Relaxed structures: P63/m Nb3S4(10-10) on P63/mmc La(0001)

2 cells of Nb3S4(10-10) on 5 of La(0001), with [0001] along [1-100]; the film is strained by −2.2% and −4.0% in the plane and +2.9% along its normal. The learned potential PET-MAD placed the film on the substrate, for up to three pairs of terminations. DFT then relaxed up to 6 Å on each side of the interface, with the rest of the substrate held and the rest of the film rigid, and the same atoms of each slab alone.

The interface (20 La, 24 Nb and 32 S atoms), relaxed in r2SCAN+rVV10:
76
Lattice="0 6.4957 0 -9.3757 -3.2478 0 0 0 40.32" pbc="T T F"
La -9.372 -1.089 7.212
La -5.621 -1.089 7.212
La -7.496 2.159 7.212
La -3.746 2.159 7.212
La -1.871 5.407 7.212
La -7.489 -0.012 9.981
La -3.738 -0.012 9.981
La -9.364 3.236 9.981
La -5.613 3.236 9.981
La -1.863 3.236 9.981
La -1.743 1.209 12.79
La -5.537 1.011 12.943
La -7.61 -2.021 12.954
La -3.611 4.343 13.147
La -9.277 1.359 13.23
La -5.902 2.995 15.714
La -2.753 -0.271 15.762
La -1.255 2.903 16.105
La -6.787 -0.341 16.383
Nb -4.505 1.282 17.857
Nb -4.468 4.489 17.854
S -1.95 1.219 18.249
S -1.95 4.556 18.267
S -5.77 -0.37 19.161
S -5.685 2.894 19.214
La -8.552 2.842 19.309
Nb -3.253 -0.353 19.652
Nb -3.17 2.88 19.678
S -1.169 -0.354 21.212
S -1.103 2.887 21.183
S -3.928 1.262 21.531
S -3.923 4.509 21.529
S -7.601 -1.978 21.63
S -7.598 1.252 21.631
Nb -5.823 -0.365 21.933
Nb -5.81 2.889 21.951
Nb -0.481 1.277 22.906
Nb -0.481 4.5 22.905
Nb -2.726 -0.363 23.12
Nb -2.708 2.886 23.105
Nb -6.754 -1.984 24.07
Nb -6.754 1.264 24.07
S -4.977 -0.37 24.261
S -4.977 2.878 24.261
S -8.654 -0.353 24.447
S -8.654 2.895 24.447
S -2.061 1.258 24.799
S -2.061 4.506 24.799
Nb -9.314 -1.979 26.319
Nb -9.314 1.269 26.319
S -6.858 -1.975 26.737
S -6.858 1.273 26.737
S -1.044 -0.346 27.78
S -1.044 2.902 27.78
Nb -7.962 -0.34 28.201
Nb -7.962 2.907 28.201
S -5.906 -0.345 29.805
S -5.906 2.903 29.805
S -8.697 -1.968 30.059
S -8.697 1.28 30.059
S -3.05 1.28 30.136
S -3.05 4.528 30.136
Nb -1.235 -0.346 30.355
Nb -1.235 2.902 30.355
Nb -5.249 1.278 31.52
Nb -5.249 4.526 31.52
Nb -7.544 -0.344 31.661
Nb -7.544 2.903 31.661
Nb -2.252 1.283 32.403
Nb -2.252 4.531 32.403
S -0.503 2.906 32.793
S -0.503 6.154 32.793
S -4.008 -0.344 33.126
S -4.008 2.904 33.126
S -6.896 -1.967 33.335
S -6.896 1.281 33.335

The strained slab of P63/m Nb3S4(10-10) alone (24 Nb and 32 S atoms), relaxed in r2SCAN+rVV10:
56
Lattice="0 6.4957 0 -9.3757 -3.2478 0 0 0 28.8" pbc="T T F"
Nb -4.234 1.227 6.67
Nb -4.234 4.475 6.67
S -1.866 1.228 6.866
S -1.866 4.475 6.866
S -5.449 -0.397 7.999
S -5.449 2.851 7.999
Nb -2.945 -0.396 8.365
Nb -2.945 2.852 8.365
S -0.841 2.854 9.958
S -0.841 6.102 9.958
S -3.612 1.227 10.3
S -3.612 4.475 10.3
S -7.275 -2.019 10.499
S -7.275 1.229 10.499
Nb -5.495 -0.397 10.714
Nb -5.495 2.851 10.714
Nb -0.152 1.228 11.665
Nb -0.152 4.476 11.665
Nb -2.419 -0.397 11.878
Nb -2.419 2.851 11.878
Nb -6.435 -2.019 12.857
Nb -6.435 1.229 12.857
S -4.658 -0.405 13.049
S -4.658 2.843 13.049
S -8.335 -0.388 13.235
S -8.335 2.86 13.235
S -1.742 1.223 13.586
S -1.742 4.471 13.586
Nb -8.995 -2.014 15.106
Nb -8.995 1.234 15.106
S -6.538 -2.01 15.525
S -6.538 1.238 15.525
S -0.725 2.867 16.568
S -0.725 6.115 16.568
Nb -7.643 -0.376 16.989
Nb -7.643 2.872 16.989
S -5.587 -0.38 18.593
S -5.587 2.868 18.593
S -8.377 -2.004 18.846
S -8.377 1.244 18.846
S -2.731 1.245 18.923
S -2.731 4.492 18.923
Nb -0.916 2.867 19.143
Nb -0.916 6.115 19.143
Nb -4.93 1.242 20.308
Nb -4.93 4.49 20.308
Nb -7.224 -0.38 20.449
Nb -7.224 2.868 20.449
Nb -1.932 1.248 21.191
Nb -1.932 4.496 21.191
S -0.183 2.87 21.581
S -0.183 6.118 21.581
S -3.689 -0.379 21.914
S -3.689 2.869 21.914
S -6.577 -2.002 22.123
S -6.577 1.246 22.123

The interface (20 La, 24 Nb and 32 S atoms), relaxed in r2SCAN+rVV10:
76
Lattice="0 6.4957 0 -9.3757 -3.2478 0 0 0 40.32" pbc="T T F"
La -9.372 -1.089 6.939
La -5.621 -1.089 6.939
La -7.496 2.159 6.939
La -3.746 2.159 6.939
La -1.871 5.407 6.939
La -7.489 -0.012 9.708
La -3.738 -0.012 9.708
La -9.364 3.236 9.708
La -5.613 3.236 9.708
La -1.863 3.236 9.708
La -9.261 1.213 12.649
La -3.702 4.484 12.627
La -7.337 -2.112 12.729
La -1.783 1.221 12.663
La -5.463 1.274 12.768
La -1.788 2.968 15.494
La -7.111 -0.236 15.606
La -3.377 -0.286 15.672
La -9.057 3.048 15.686
La -5.311 3.019 15.938
S -7.806 -1.889 17.857
S -7.819 1.393 17.857
S -1.39 -0.248 18.02
S -1.283 2.997 18.215
S -4.862 -0.246 18.287
S -4.884 2.998 18.625
Nb -3.115 1.392 18.801
Nb -3.114 4.603 18.797
Nb -7.172 -0.248 19.586
Nb -7.195 2.991 19.633
Nb -0.09 1.352 19.751
Nb -0.092 4.64 19.752
Nb -4.095 -0.254 20.842
Nb -4.066 2.996 20.935
S -2.281 1.36 21.108
S -2.28 4.627 21.107
S -6.017 -1.862 21.2
S -6.016 1.357 21.203
S -8.807 -0.251 21.436
S -8.819 2.994 21.478
Nb -6.742 -0.252 23.074
Nb -6.742 2.996 23.074
S -4.285 -0.256 23.492
S -4.285 2.992 23.492
S -7.847 -1.885 24.535
S -7.847 1.363 24.535
Nb -5.39 1.358 24.956
Nb -5.39 4.605 24.956
S -3.262 1.351 26.476
S -3.262 4.599 26.476
S -6.044 -0.261 26.824
S -6.044 2.987 26.824
S -0.348 2.965 27.013
S -0.348 6.213 27.013
Nb -7.946 -1.897 27.201
Nb -7.946 1.351 27.201
Nb -2.594 -0.27 28.177
Nb -2.594 2.978 28.177
Nb -4.843 1.355 28.401
Nb -4.843 4.602 28.401
Nb -8.866 -0.273 29.358
Nb -8.866 2.974 29.358
S -7.088 -1.897 29.547
S -7.088 1.351 29.547
S -1.395 1.354 29.749
S -1.395 4.601 29.749
S -4.179 -0.27 30.109
S -4.179 2.977 30.109
Nb -2.045 -0.271 31.639
Nb -2.045 2.977 31.639
S -8.926 -0.27 32.008
S -8.926 2.978 32.008
S -3.113 1.353 33.158
S -3.113 4.601 33.158
Nb -0.771 1.351 33.381
Nb -0.771 4.599 33.381

The strained slab of P63/m Nb3S4(10-10) alone (24 Nb and 32 S atoms), relaxed in r2SCAN+rVV10:
56
Lattice="0 6.4957 0 -9.3757 -3.2478 0 0 0 28.8" pbc="T T F"
S -7.714 -1.884 6.676
S -7.714 1.364 6.676
S -1.187 -0.259 6.87
S -1.187 2.989 6.87
S -4.697 -0.262 7.189
S -4.697 2.986 7.189
Nb -2.933 1.363 7.587
Nb -2.933 4.611 7.587
Nb -7.004 -0.26 8.37
Nb -7.004 2.987 8.37
Nb -9.362 -1.881 8.476
Nb -9.362 1.367 8.476
Nb -3.964 -0.26 9.623
Nb -3.964 2.987 9.623
S -5.868 -1.885 9.942
S -5.868 1.363 9.942
S -2.158 1.363 9.895
S -2.158 4.611 9.895
S -8.652 -0.259 10.2
S -8.652 2.989 10.2
Nb -6.618 -0.259 11.815
Nb -6.618 2.989 11.815
S -4.162 -0.263 12.233
S -4.162 2.985 12.233
S -7.723 -1.892 13.276
S -7.723 1.356 13.276
Nb -5.266 1.35 13.697
Nb -5.266 4.598 13.697
S -3.139 1.344 15.217
S -3.139 4.591 15.217
S -5.92 -0.268 15.565
S -5.92 2.98 15.565
S -0.224 2.958 15.754
S -0.224 6.205 15.754
Nb -7.822 -1.905 15.942
Nb -7.822 1.343 15.942
Nb -2.47 -0.278 16.918
Nb -2.47 2.97 16.918
Nb -4.719 1.347 17.142
Nb -4.719 4.595 17.142
Nb -8.742 -0.281 18.099
Nb -8.742 2.967 18.099
S -6.964 -1.904 18.288
S -6.964 1.344 18.288
S -1.271 1.346 18.49
S -1.271 4.594 18.49
S -4.055 -0.278 18.85
S -4.055 2.97 18.85
Nb -1.921 -0.278 20.38
Nb -1.921 2.97 20.38
S -8.802 -0.277 20.749
S -8.802 2.97 20.749
S -2.989 1.346 21.899
S -2.989 4.593 21.899
Nb -0.647 1.344 22.122
Nb -0.647 4.592 22.122
